Relaxed structures from a DFT study of the aqueous equilibrium [Ti(OH)4(H2O)2] + CH4N2O ⇌ [TiO(CH4N2O)(OH)2(H2O)2] + H2O; ligand, in any protonation state: urea

They can include metastable forms and fragments. Learned potentials proposed many of the starting structures.

A dissolved species (1 C, 8 H, 2 N, 5 O and 1 Ti atoms, singlet), relaxed in B3LYP-D4 in a continuum of water:
17
pbc="F F F"
Ti 0.267 1.453 0.614
N -0.793 -1.238 -1.433
C -0.224 -1.566 -0.263
N 0.072 -2.854 -0.011
O 0.043 -0.681 0.608
H -1.062 -1.945 -2.11
H -1.097 -0.268 -1.54
H -0.153 -3.594 -0.668
H 0.523 -3.092 0.866
O -1.182 1.425 -0.578
O 1.944 1.101 -0.122
O 0.472 3.277 0.649
O -0.047 1.276 2.43
H -1.472 2.272 -0.95
H 2.2 0.17 -0.214
H 0.648 3.865 -0.102
H -0.14 0.396 2.825

A dissolved species (1 C, 10 H, 2 N, 6 O and 1 Ti atoms, singlet), relaxed in B3LYP-D4 in a continuum of water:
20
pbc="F F F"
Ti -0.559 -0.182 1.233
N 1.915 -1.505 -0.705
C 1.473 -0.311 -1.123
N 2.01 0.246 -2.223
O 0.55 0.306 -0.502
H 2.666 -1.993 -1.181
H 1.502 -1.882 0.153
H 1.675 1.154 -2.527
H 2.761 -0.203 -2.738
O 0.208 -1.618 1.608
O 0.368 1.121 2.256
O -2.19 -0.35 2.214
O -1.69 1.847 0.302
O -1.797 -1.029 -0.494
H 1.118 0.823 2.791
H -2.822 0.379 2.12
H -1.735 2.558 0.96
H -1.118 2.198 -0.399
H -1.582 -0.646 -1.36
H -2.754 -0.915 -0.386

A dissolved species (1 C, 6 H, 2 N, 4 O and 1 Ti atoms, singlet), relaxed in B3LYP-D4 in a continuum of water:
14
pbc="F F F"
Ti -1.341 0.904 0.5
N 1.632 0.107 -0.855
C 0.952 -0.894 -0.295
N 1.442 -2.136 -0.295
O -0.191 -0.685 0.257
H 2.535 -0.042 -1.296
H 1.218 1.04 -0.837
H 2.341 -2.355 -0.714
H 0.905 -2.879 0.142
O -1.608 1.187 2.32
O -0.499 2.156 -0.202
O -2.966 0.605 -0.357
H -1.204 1.924 2.802
H -3.218 1.068 -1.17

A dissolved species (1 C, 10 H, 2 N, 6 O and 1 Ti atoms, singlet), relaxed in B3LYP-D4 in a continuum of water:
20
pbc="F F F"
Ti -0.388 0.829 1.035
N 1.735 -1.405 -2.009
C 1.441 -0.913 -0.792
N 2.215 -1.237 0.253
O 0.432 -0.152 -0.657
H 1.152 -1.145 -2.798
H 2.543 -1.999 -2.167
H 1.96 -0.839 1.162
H 3.02 -1.846 0.155
O 0.724 0.296 2.162
O -1.835 1.362 2.165
O 0.285 2.504 0.453
O -2.07 1.378 -0.748
O -1.569 -1.107 0.866
H -2.598 1.727 1.692
H 1.156 2.779 0.774
H -2.539 0.593 -1.072
H -1.641 1.75 -1.534
H -2.518 -1.026 1.055
H -1.505 -1.549 0.004

A dissolved species with 12 outer waters (1 C, 32 H, 2 N, 17 O and 1 Ti atoms, singlet), relaxed in B3LYP-D4 in a continuum of water:
53
pbc="F F F"
Ti 0.999 0.379 -1.037
N -0.718 -2.558 -1.953
C -0.309 -2.522 -0.675
N -0.479 -3.61 0.097
O 0.239 -1.481 -0.192
H -1.235 -3.355 -2.312
H -0.77 -1.661 -2.438
H -0.891 -4.46 -0.274
H -0.075 -3.63 1.027
O -0.607 0.245 -2.039
O 2.523 -0.569 -1.305
O 1.523 1.876 -2.009
O 0.811 1.129 0.651
H -0.789 1.012 -2.623
H 2.641 -1.551 -1.205
H 0.842 2.34 -2.547
H 1.509 0.99 1.347
O 1.422 -1.852 2.287
H 1.058 -1.648 1.394
H 0.617 -1.854 2.861
O 2.951 -3.241 -1.111
H 2.254 -3.712 -1.592
H 2.888 -3.573 -0.179
O -1.957 4.014 -1.2
H -2.722 3.444 -0.949
H -1.306 3.914 -0.466
O 2.655 0.555 2.547
H 2.277 -0.36 2.594
H 2.453 0.96 3.404
O -1.593 0.432 1.899
H -2.122 0.166 1.115
H -0.727 0.685 1.506
O -0.034 3.701 0.774
H 0.236 2.746 0.787
H -0.288 3.914 1.684
O 2.84 -4.039 1.515
H 2.286 -3.315 1.901
H 2.324 -4.849 1.64
O -2.832 -0.074 -0.549
H -2.021 0 -1.123
H -3.268 -0.899 -0.81
O -4.092 2.355 -0.604
H -4.432 2.508 0.29
H -3.697 1.448 -0.576
O -0.953 -1.576 3.621
H -1.263 -0.875 2.988
H -1.557 -2.323 3.489
O -0.765 2.758 -3.25
H -0.952 3.18 -4.101
H -1.243 3.285 -2.551
O 2.45 4.091 -0.601
H 1.67 4.174 -0.017
H 2.232 3.287 -1.126

A dissolved species with 12 outer waters (1 C, 32 H, 2 N, 17 O and 1 Ti atoms, singlet), relaxed in B3LYP-D4 in a continuum of water:
53
pbc="F F F"
Ti 0.613 0.321 -0.199
N -0.448 -2.16 -2.492
C 0.233 -2.572 -1.408
N 0.631 -3.852 -1.313
O 0.517 -1.767 -0.474
H -0.763 -2.816 -3.199
H -0.866 -1.23 -2.432
H 0.396 -4.54 -2.022
H 1.175 -4.122 -0.495
O -1.04 0.261 -1.092
O 2.212 0.181 -1.187
O 0.667 2.16 -0.053
O 0.635 -0.053 1.6
H -1.507 1.103 -1.294
H 2.715 -0.657 -1.04
H 0.63 2.709 -0.877
H 0.423 -0.975 1.886
O 0.271 3.385 -2.483
H 0.629 2.613 -2.981
H -0.682 3.199 -2.361
O -2.311 2.704 -1.533
H -3.242 2.751 -1.796
H -2.282 2.918 -0.569
O 2.035 -3.597 1.344
H 2.467 -4.082 2.063
H 1.214 -3.22 1.734
O -1.924 0.62 2.571
H -2.343 -0.016 1.95
H -0.973 0.525 2.338
O 1.488 1.159 -3.668
H 0.86 0.535 -4.063
H 1.792 0.718 -2.839
O -2.469 -1.354 0.643
H -3.301 -1.695 0.283
H -2.051 -0.826 -0.082
O 3.917 2.325 -1.223
H 4.514 2.153 -1.966
H 3.311 1.544 -1.207
O -0.417 -2.535 2.291
H -0.764 -2.255 3.169
H -1.136 -2.309 1.663
O -1.542 5.319 2.67
H -2.311 5.85 2.416
H -1.602 4.508 2.11
O -1.666 3.039 1.122
H -0.769 2.787 0.788
H -1.931 2.26 1.66
O 3.63 -2.097 -0.446
H 3.067 -2.601 0.186
H 3.819 -2.724 -1.16
O -1.473 -1.324 4.563
H -2.299 -1.69 4.914
H -1.749 -0.574 3.986

A dissolved species with 12 outer waters (1 C, 34 H, 2 N, 18 O and 1 Ti atoms, singlet), relaxed in B3LYP-D4 in a continuum of water:
56
pbc="F F F"
Ti -0.358 -0.238 1.162
N 1.632 -3.059 -1.436
C 1.408 -2.341 -0.326
N 1.981 -2.706 0.828
O 0.67 -1.299 -0.387
H 1.085 -2.864 -2.277
H 2.191 -3.906 -1.401
H 1.755 -2.157 1.659
H 2.523 -3.56 0.903
O 0.7 -0.661 2.393
O -1.848 0.427 2.204
O 0.307 1.387 0.492
O -1.976 0.072 -0.775
O -1.416 -2.191 1.041
H -2.51 0.958 1.719
H 1.271 1.587 0.554
H -2.124 -0.794 -1.221
H -1.555 0.674 -1.422
H -2.213 -2.216 1.623
H -1.702 -2.437 0.132
O 3.252 0.178 2.705
H 2.32 -0.159 2.638
H 3.809 -0.609 2.618
O -0.571 2.272 -1.881
H -1.345 2.866 -1.749
H -0.227 2.073 -0.968
O -0.251 -2.281 -3.612
H -0.413 -2.443 -4.553
H 0.084 -1.355 -3.538
O -2.125 -2.514 -1.638
H -1.495 -2.514 -2.403
H -2.95 -2.901 -1.965
O -3.697 1.765 0.393
H -4.632 1.515 0.426
H -3.242 1.053 -0.123
O 3.048 1.798 0.5
H 3.257 1.307 -0.331
H 3.242 1.182 1.249
O -2.818 3.814 -1.251
H -3.446 3.951 -1.976
H -3.244 3.142 -0.667
O -1.076 1.715 4.459
H -1.891 1.961 4.92
H -1.383 1.252 3.635
O 0.872 0.06 -2.759
H 0.34 0.881 -2.693
H 0.733 -0.381 -1.887
O 3.486 0.566 -1.936
H 2.584 0.407 -2.302
H 3.885 -0.315 -1.87
O -3.395 -1.68 2.851
H -2.874 -0.837 2.772
H -3.186 -2.029 3.731
O 4.346 4.21 0.684
H 5.27 4.049 0.441
H 3.912 3.324 0.613

A dissolved species with 12 outer waters (1 C, 34 H, 2 N, 18 O and 1 Ti atoms, singlet), relaxed in B3LYP-D4 in a continuum of water:
56
pbc="F F F"
Ti -0.031 0.956 0.169
N 1.928 -1.837 -2.469
C 1.703 -1.133 -1.35
N 2.582 -1.224 -0.334
O 0.683 -0.375 -1.279
H 1.236 -1.799 -3.225
H 2.712 -2.487 -2.503
H 2.298 -0.818 0.556
H 3.311 -1.937 -0.369
O 0.761 0.254 1.492
O -1.275 2.106 1.05
O 1.184 2.267 -0.45
O -1.398 1.598 -1.879
O -1.66 -0.595 0.075
H -1.991 2.501 0.523
H 2.145 2.129 -0.29
H -1.643 0.782 -2.366
H -0.784 2.114 -2.453
H -2.535 -0.322 0.469
H -1.332 -1.382 0.584
O -1.095 -2.569 4.12
H -0.855 -1.606 4.174
H -2.058 -2.594 4.229
O 3.072 1.122 2.595
H 2.208 0.774 2.256
H 3.504 0.363 3.014
O -2.168 -0.972 -2.59
H -2.024 -1.015 -1.613
H -3.109 -1.153 -2.731
O -0.337 0.049 4.046
H 0.105 0.108 3.167
H -1.181 0.535 3.901
O -3.628 2.499 -0.648
H -2.902 2.257 -1.273
H -4.172 3.16 -1.1
O -0.25 -1.708 -4.432
H -0.956 -1.459 -3.791
H -0.174 -0.944 -5.023
O -0.25 -2.436 1.476
H 0.307 -1.639 1.592
H -0.606 -2.605 2.38
O 3.909 1.732 0.045
H 3.932 0.869 -0.398
H 3.728 1.507 0.991
O -2.63 1.37 3.194
H -2.956 2.15 3.667
H -2.088 1.724 2.426
O -4.032 0.286 1.007
H -3.732 0.64 1.873
H -4.051 1.075 0.421
O 4.312 -3.365 -1.461
H 4.25 -4.307 -1.24
H 5.233 -3.238 -1.735
O 0.633 3.109 -2.922
H 0.962 2.837 -2.019
H 1.205 2.644 -3.551
